Relaxed structures: AlTi on amorphous HfSiO4

The learned potential PET-MAD made the oxide and the electrode by melting and quenching. DFT then relaxed the atoms toward forces of 0.1 eV/Å.

A periodic stack of oxide and electrode (Al36Hf19O76Si19Ti35), relaxed in r2SCAN:
185
Lattice="10.5 0 0 0 10.5 0 0 0 26.6498" pbc="T T T"
O 5.118 3.425 0.102
Si 3.549 3.849 0.129
O 7.006 5.163 0.116
O 3.16 5.436 0.062
Si 6.22 6.593 0.193
Si 2.688 9.713 0.215
Si 6.735 3.57 0.278
O 3.053 8.133 0.291
O 7.173 7.781 0.675
O 6.514 0.045 0.806
O 10.498 6.24 0.826
Si 10.207 10.232 0.885
O 3.77 0.152 0.976
Si 3.441 6.714 1.038
O 1.35 9.987 1.182
O 5.028 6.584 1.33
O 7.447 3.114 1.647
O 3.018 3.322 1.575
O 9.408 9.059 1.604
Si 5.175 0.235 1.764
O 10.144 1.087 1.797
O 0.038 3.594 1.795
Hf 7.505 9.083 2.102
O 2.569 6.553 2.391
Hf 0.362 5.337 2.557
O 5.262 1.517 2.693
Hf 9.022 2.681 2.717
O 5.297 9.407 2.716
Hf 1.257 0.802 3.105
O 8.078 0.403 3.173
Si 3.101 3.447 3.167
O 2.807 1.928 3.739
O 1.952 4.452 3.697
O 7.069 7.942 3.676
O 9.321 4.557 3.765
O 4.508 3.795 3.887
O 0.042 1.916 4.315
O 4.788 6.549 4.327
O 0.722 6.758 4.279
O 1.234 9.9 4.294
Hf 2.813 6.302 4.486
Hf 4.807 1.587 4.647
O 7.854 2.503 4.607
Si 7.812 0.826 4.707
Hf 5.031 8.691 4.663
O 6.343 0.282 5.098
Si 7.429 7.31 5.125
O 7.226 5.679 5.162
O 3.877 10.421 5.212
O 8.955 7.719 5.332
O 3.137 8.109 5.264
Hf 5.289 4.857 5.589
Si 10.399 7.104 5.639
O 9.018 0.379 5.716
Hf 8.691 4.217 5.718
Si 10.263 1.435 5.895
O 6.31 8.036 6.043
O 5.161 2.85 6.128
O 3.351 5.183 6.16
Hf 2.168 9.684 6.165
O 10.181 5.601 6.297
O 0.72 8.202 6.515
O 1.12 0.932 6.602
O 9.626 2.703 6.714
Ti 5.571 3.108 8.021
Al 2.953 4.486 7.971
Al 7.043 5.234 8.16
Ti 0.148 5.648 8.261
Ti 8.447 2.591 8.517
Ti 0.522 8.254 8.56
Al 8.52 7.351 8.711
Ti 2.251 1.252 8.782
Al 6.042 8.46 8.849
Al 3.269 9.258 8.918
Al 8.341 10.101 9.04
Ti 5.707 0.789 9.433
Al 2.56 6.687 9.409
Al 1.001 3.616 9.73
Al 4.801 5.337 9.824
Ti 8.785 4.787 10.111
Al 0.269 10.407 10.105
Ti 3.871 2.828 10.417
Al 6.619 3.273 10.549
Al 6.882 6.753 10.795
Al 0.401 6.177 10.955
Ti 4.504 7.998 11.11
Al 3.621 0.159 11.184
Ti 9.282 8.236 11.151
Ti 8.644 1.5 11.301
Ti 6.873 9.561 11.279
Ti 1.834 8.466 11.479
Ti 1.473 1.765 11.649
Ti 2.775 5.114 11.875
Ti 5.854 1.247 12.211
Al 10.419 3.871 12.169
Ti 5.489 4.96 12.531
Ti 8.472 5.485 12.63
Al 10.353 10.155 12.726
Al 6.318 7.837 13.302
Ti 4.125 2.507 13.404
Al 3.547 7.153 13.524
Al 7.34 3.009 13.668
Ti 0.834 6.157 13.744
Ti 7.864 10.375 13.739
Ti 4.338 9.775 13.835
Ti 9.858 1.926 13.946
Al 9.132 7.908 13.857
Ti 1.704 3.466 13.999
Al 1.907 0.843 14.228
Al 1.579 8.754 14.268
Al 6.955 5.778 14.661
Ti 3.805 4.853 14.825
Al 5.832 1.158 15.076
Ti 9.337 4.386 15.151
Ti 9.924 9.963 15.696
Ti 7.357 8.565 15.877
Ti 5.972 3.763 16.048
Ti 5.1 7.039 16.018
Ti 8.258 1.766 16.237
Ti 3.535 2.276 16.178
Al 10.092 7.005 16.232
Ti 2.58 7.26 16.245
Ti 0.523 2.063 16.396
Al 1.377 4.733 16.439
Al 2.235 10.286 16.594
Al 4.859 9.762 16.768
Al 7.577 5.958 17.131
Al 3.874 4.88 17.489
Al 5.748 1.746 17.729
Al 9.546 3.736 17.749
Al 0.833 8.683 17.99
Al 7.363 10.203 17.962
Al 9.908 0.546 18.399
Al 2.085 2.786 18.438
Ti 8.833 8.073 18.438
O 9.122 4.241 19.463
Si 8.04 5.567 19.496
O 9.056 6.823 20.134
O 9.986 1.24 20.162
O 1.911 2.602 20.257
O 6.875 5.292 20.577
Hf 10.445 3.385 20.817
O 7.693 0.362 21.227
O 3.928 3.862 21.335
Si 9.2 0.837 21.532
O 6.118 2.457 21.588
Si 9.828 6.648 21.611
Si 2.784 2.832 21.662
O 0.864 7.157 21.729
O 9.845 5.047 21.842
Hf 5.776 4.398 21.942
Si 6.502 1.014 22.127
O 9.214 2.419 22.141
O 5.312 10.451 22.281
O 1.476 3.579 22.398
O 8.966 7.58 22.61
O 9.89 10.395 22.607
O 3.116 1.599 22.661
O 1.917 9.569 23.024
O 4.653 5.608 23.193
O 6.461 7.486 23.161
O 7.168 4.294 23.42
Hf 1.844 7.544 23.383
Hf 3.766 10.352 23.505
O 7.268 1.33 23.604
O 3.88 8.075 23.67
Si 7.906 7.812 23.818
Si 5.106 6.974 23.877
Hf 8.453 3.101 24.046
Hf 0.435 10.358 24.281
O 0.237 1.896 24.369
Hf 1.211 3.638 24.397
O 1.39 5.778 24.403
O 7.767 9.287 24.487
O 0.458 8.163 24.721
O 5.079 0.128 25.009
O 9.851 4.337 24.968
O 8.403 6.82 24.993
Hf 6.92 0.322 25.358
O 2.348 10.278 25.401
Hf 10.218 6.351 25.548
O 5.429 6.883 25.463
O 2.718 3.184 25.58
O 7.421 2.548 25.802
O 9.794 10.454 26.019

A periodic stack of oxide and electrode (Al36Hf19O76Si19Ti35), relaxed in r2SCAN:
185
Lattice="10.5 0 0 0 10.5 0 0 0 26.4176" pbc="T T T"
O 8.231 3.422 0.01
Si 4.671 5.463 0.138
O 9.35 8.219 0.229
O 6.533 1.088 0.326
Si 2.233 6.794 0.328
O 9.701 0.609 0.43
Hf 6.224 3.231 0.395
O 4.221 0.096 0.695
O 2.356 8.323 0.936
O 6.284 9.051 0.917
O 5.19 6.674 1.016
O 4.359 4.134 1.093
Si 5.719 0.029 1.296
Hf 2.393 0.051 1.4
O 9.382 5.981 1.355
O 0.72 3.749 1.734
O 2.448 5.973 1.771
Si 5.919 7.773 1.877
Si 9.539 0.62 2.042
O 6.833 3.845 2.339
Hf 9.39 4.012 2.264
O 2.569 1.718 2.426
Hf 2.612 3.72 2.386
O 8.566 9.876 2.367
O 7.261 7.249 2.536
Hf 9.034 7.974 2.513
O 0.525 0.138 2.605
O 9.1 2.058 2.58
O 5.723 0.322 2.877
Hf 2.666 7.56 3.042
O 4.801 8.207 2.964
O 0.653 7.733 3.327
O 2.863 9.612 3.271
O 4.515 3.212 3.679
Si 5.9 4.088 3.67
O 5.54 5.676 3.846
O 2.017 4.245 4.148
O 9.528 4.832 4.066
Hf 1.572 0.396 4.413
Hf 4.876 9.873 4.406
O 9 8.194 4.49
O 3.32 6.765 4.711
Si 0.043 8.051 4.884
Si 4.891 6.566 5.046
O 3.462 0.692 5.102
O 0.954 2.047 5.144
O 6.463 3.564 5.119
O 0.83 9.353 5.404
Si 1.663 3.459 5.532
O 5.413 8.095 5.482
Si 9.943 5.269 5.585
Hf 4.731 2.318 5.669
O 0.26 6.683 5.693
O 5.832 0.494 5.77
O 3.058 3.199 6.309
O 0.478 4.255 6.304
O 8.581 5.46 6.486
O 5.372 5.881 6.459
Hf 6.842 4.416 7.114
Al 5.738 7.582 7.347
O 5.719 2.622 7.438
Ti 6.358 0.539 7.701
Al 8.452 9.343 8.12
Ti 8.633 6.616 8.185
Al 8.794 1.857 8.514
Al 0.485 8.089 8.586
Ti 2.785 9.719 9.077
Ti 6.327 2.761 9.438
Al 0.029 0.172 9.635
Al 3.087 2.538 9.632
Al 8.558 4.33 9.597
Al 6.07 5.576 9.669
Al 3.512 7.189 9.658
Ti 5.964 8.542 9.672
Al 4.868 0.626 10.142
Al 7.539 0.299 10.203
Ti 0.369 2.881 10.26
Al 10.456 6.026 10.358
Al 8.874 8.162 10.494
Al 2.627 4.965 10.648
Al 1.039 8.718 11.201
Ti 2.223 0.593 11.323
Ti 3.85 9.08 11.572
Ti 4.847 3.248 11.665
Ti 8.417 2.579 11.804
Ti 7.784 5.638 11.97
Al 2.175 3.006 12.191
Ti 4.869 6.458 12.203
Al 6.943 8.411 12.2
Ti 9.321 10.273 12.304
Ti 6.401 0.813 12.569
Ti 0.015 4.526 12.645
Al 2.124 6.782 12.601
Ti 9.697 7.407 13.074
Al 0.645 1.358 13.434
Ti 3.689 1.329 13.653
Ti 6.363 3.468 13.745
Ti 2.008 9.368 13.677
Ti 3.348 4.63 13.79
Al 5.067 9.223 13.922
Ti 8.609 1.736 14.387
Al 6.734 6.691 14.443
Al 7.733 9.514 14.44
Ti 8.808 4.799 14.75
Ti 0.806 6.214 14.856
Ti 3.73 7.164 14.986
Al 10.172 9.773 14.978
Al 1.018 3.426 15.06
Al 5.993 0.901 15.279
Al 5.1 4.921 15.857
Al 3.734 10.007 16.003
Ti 8.986 7.512 16.087
Al 1.594 8.341 16.285
Ti 1.369 0.857 16.354
Ti 3.676 2.396 16.447
Al 6.977 2.999 16.433
Ti 6.181 8.619 16.523
Al 2.642 5.174 16.595
Al 9.596 2.541 16.828
Ti 8.223 0.215 17.05
Al 10.108 5.267 17.21
Ti 7.203 5.837 17.247
Ti 4.544 6.971 17.687
Al 1.287 3.3 17.922
Al 0.012 9.525 17.948
Ti 5.75 0.898 18.044
Ti 5.111 3.741 18.334
Al 7.981 8.226 18.52
Ti 2.862 9.68 18.463
Si 3.189 1.937 18.836
Ti 7.723 2.753 18.958
O 3.501 7.869 19.239
O 1.664 2.531 19.557
O 4.102 3.02 19.881
Al 7.408 10.341 19.901
O 3.086 0.518 19.966
Si 3.431 6.943 20.545
O 2.139 5.965 20.643
O 4.808 6.106 20.806
O 7.784 2.794 20.913
Hf 5.675 2.439 21.015
Hf 1.793 1.73 21.434
O 8.198 10.309 21.707
Hf 4.34 10.216 21.775
O 10.413 1.655 21.883
O 3.381 7.973 21.854
Si 1.572 5.232 21.992
O 10.488 5.427 22.137
O 5.977 9.043 22.134
O 3.923 1.757 22.178
O 2.102 3.703 22.167
Si 5.51 5.649 22.213
O 7.088 5.579 22.167
O 2.203 10.273 22.204
Hf 8.565 1.819 22.409
O 5.021 4.114 22.492
Si 7.513 9.096 22.632
O 8.465 7.81 22.74
O 6.446 1.472 22.831
Hf 8.8 5.851 23.069
O 2.37 5.945 23.232
O 4.892 6.581 23.425
Si 3.385 7.202 23.358
Hf 3.706 3.139 23.67
O 8.685 3.655 23.664
O 1.952 1.746 23.782
O 4.313 10.403 23.934
Hf 2.122 10.104 24.141
O 7.418 9.628 24.246
O 2.828 8.259 24.405
O 0.183 9.712 24.387
Hf 5.976 0.705 24.562
O 8.515 1.389 24.617
O 5.162 2.481 25.037
O 8.983 6.09 25.029
Si 8.994 2.908 25.088
Si 1.54 2.318 25.275
O 0.072 2.917 25.386
O 2.647 3.458 25.411
Hf 9.135 9.9 25.441
O 5.899 4.873 25.71
O 3.384 6.11 25.812
O 1.81 0.87 26.031
O 0.826 6.541 26.042
Si 9.732 6.637 26.321

A periodic stack of oxide and electrode (Al36Hf19O76Si19Ti35), relaxed in r2SCAN:
185
Lattice="10.5 0 0 0 10.5 0 0 0 27.372" pbc="T T T"
Si 9.129 9.024 0.258
O 2.126 3.241 0.38
O 8.841 0.113 0.558
Hf 7.771 4.327 0.579
O 1.504 0.546 0.74
O 5.708 7.618 0.661
O 2.689 8.023 0.884
O 4.509 1.928 0.988
Hf 0.365 4.473 1.046
O 7.354 2.325 1.487
Si 7.826 0.742 1.638
O 9.129 8.139 1.614
Hf 4.95 9.144 1.694
O 6.441 10.402 1.669
O 6.034 4.662 1.821
Hf 2.387 1.82 1.89
O 9.056 5.264 1.872
O 0.958 6.241 2.272
Si 2.209 7.313 2.264
O 0.658 2.926 2.42
Hf 5.535 2.785 2.62
O 3.474 10.329 2.593
O 3.616 6.752 2.875
O 8.671 0.643 3.063
Hf 9.442 6.919 3.092
O 1.515 8.561 3.137
Hf 5.599 6.172 3.225
O 3.589 3.076 3.266
O 5.745 8.329 3.326
O 1.529 0.821 3.666
O 7.546 6.577 3.701
Si 2.344 9.888 3.701
O 5.757 1.406 3.978
Hf 10.466 2.266 4.218
O 8.987 8.674 4.247
O 6.066 4.115 4.288
O 8.697 3.229 4.354
Si 8.833 10.278 4.46
O 3.041 9.33 5.026
Hf 6.92 8.168 5.094
O 1.23 3.471 5.183
Si 7.373 3.63 5.169
O 9.914 5.978 5.159
O 5.395 6.675 5.199
O 9.92 0.632 5.252
Hf 3.274 3.542 5.265
O 2.941 5.545 5.321
O 7.419 10.212 5.278
Hf 5.698 0.753 5.824
Hf 3.686 7.599 5.833
O 3.866 1.714 6.031
O 6.871 2.433 6.181
O 7.757 4.735 6.328
O 5.38 9.125 6.294
Hf 1.144 5.462 6.411
Si 8.813 6.003 6.412
O 7.969 7.339 6.545
O 1.773 7.357 6.671
O 9.846 5.768 7.657
Al 4.034 1.966 7.866
Ti 6.463 3.369 7.935
Al 1.748 3.408 8.132
Al 4.077 4.683 8.053
Al 4.858 9.056 8.145
Ti 2.347 7.863 8.403
Ti 10.135 4.495 9.289
Al 0.543 9.665 9.533
Al 0.205 1.801 9.56
Al 3.077 10.417 9.608
Ti 5.706 1.176 9.798
Al 7.506 5.832 9.799
Ti 4.749 6.666 9.76
Al 8.146 2.705 9.922
Al 2.139 5.499 9.898
Ti 10.18 7.131 9.909
Al 6.841 8.687 9.902
Ti 3.085 2.579 10.248
Ti 5.545 3.905 10.541
Ti 8.773 0.059 10.838
Ti 2.401 7.962 10.966
Ti 1.341 0.878 11.805
Ti 8.743 4.686 11.934
Al 1.573 3.733 12.049
Ti 9.81 2.326 12.14
Ti 3.784 5.356 12.119
Ti 8.307 7.753 12.105
Al 0.157 8.901 12.145
Al 7.094 2.115 12.215
Al 6.382 5.903 12.158
Al 4.854 7.974 12.196
Ti 0.538 6.263 12.306
Al 6.383 10.147 12.298
Ti 3.539 10.394 12.372
Ti 4.284 2.374 12.626
Ti 8.916 0.103 13.546
Ti 2.435 7.638 13.715
Ti 5.776 3.985 13.787
Al 1.963 2.157 14.23
Al 1.298 10.054 14.243
Ti 0.177 4.316 14.306
Al 8.304 2.979 14.446
Ti 8.123 5.785 14.397
Ti 2.843 4.962 14.489
Al 7.2 8.581 14.476
Al 4.691 9.27 14.47
Ti 9.93 7.942 14.648
Ti 5.3 6.508 14.711
Ti 6.195 1.115 14.83
Al 4.13 2.874 15.626
Ti 10.355 1.337 15.694
Ti 3.292 0.327 16.109
Ti 3.209 7.79 16.154
Ti 0.912 6.165 16.293
Al 8.476 9.889 16.329
Ti 6.455 4.357 16.386
Al 9.268 4.396 16.623
Ti 1.445 3.38 16.676
Al 7.742 7.105 16.687
Al 0.832 9.196 16.777
Ti 5.621 9.345 16.945
Al 8.037 2.071 17.014
Al 3.511 5.118 17.16
Al 5.508 1.678 17.473
Al 5.339 6.817 17.684
Al 1.825 0.908 18.327
Al 9.797 0.669 18.364
Al 3.127 9.002 18.437
Al 7.351 10.328 18.734
Al 3.395 2.958 18.828
Ti 4.493 0.431 19.442
O 0.534 5.177 20.216
O 3.026 3.885 20.52
O 8.575 4.336 20.639
O 7.581 9.837 20.614
O 8.792 6.99 20.657
Si 9.582 5.577 20.889
O 5.455 0.822 21.213
Si 1.793 4.751 21.177
O 6.062 3.792 21.274
O 7.903 1.912 21.458
Si 7.047 0.562 21.574
Hf 4.504 2.699 21.608
Si 7.615 3.51 21.631
O 2.405 6.098 21.82
Hf 7.948 8.248 21.945
O 1.264 3.792 22.409
O 9.968 5.633 22.448
O 2.25 8.583 22.615
O 6.296 7.528 22.702
O 2.665 1.667 22.901
O 7.319 10.311 23.016
Si 2.397 7.059 23.11
O 7.959 3.907 23.169
O 3.735 3.867 23.324
O 9.272 7.966 23.36
O 5.672 2.164 23.473
Si 2.25 3.15 23.5
Hf 2.782 10.226 23.517
Si 9.995 6.555 23.753
O 3.871 6.88 23.84
Si 5.485 6.962 23.99
O 4.622 9.892 23.964
O 1.098 6.719 24.093
O 6.136 5.421 24.182
Hf 6.063 0.521 24.491
Si 7.687 4.743 24.526
O 8.95 5.743 24.761
Hf 5.062 3.613 24.922
O 1.775 3.299 25.027
O 1.984 10.068 25.189
O 5.897 7.689 25.368
O 7.074 3.697 25.648
O 4.381 1.835 25.684
O 3.817 4.544 26.102
Si 2.273 4.138 26.384
O 6.349 0.671 26.46
O 7.901 8.513 26.694
O 1.266 5.314 26.807
Si 6.708 7.423 26.78
O 7.307 5.939 26.886
O 0.048 8.851 26.912
Si 4.85 1.01 27.033
Hf 1.894 9.5 27.079
O 9.488 3.642 27.332
O 4.084 10.103 27.272
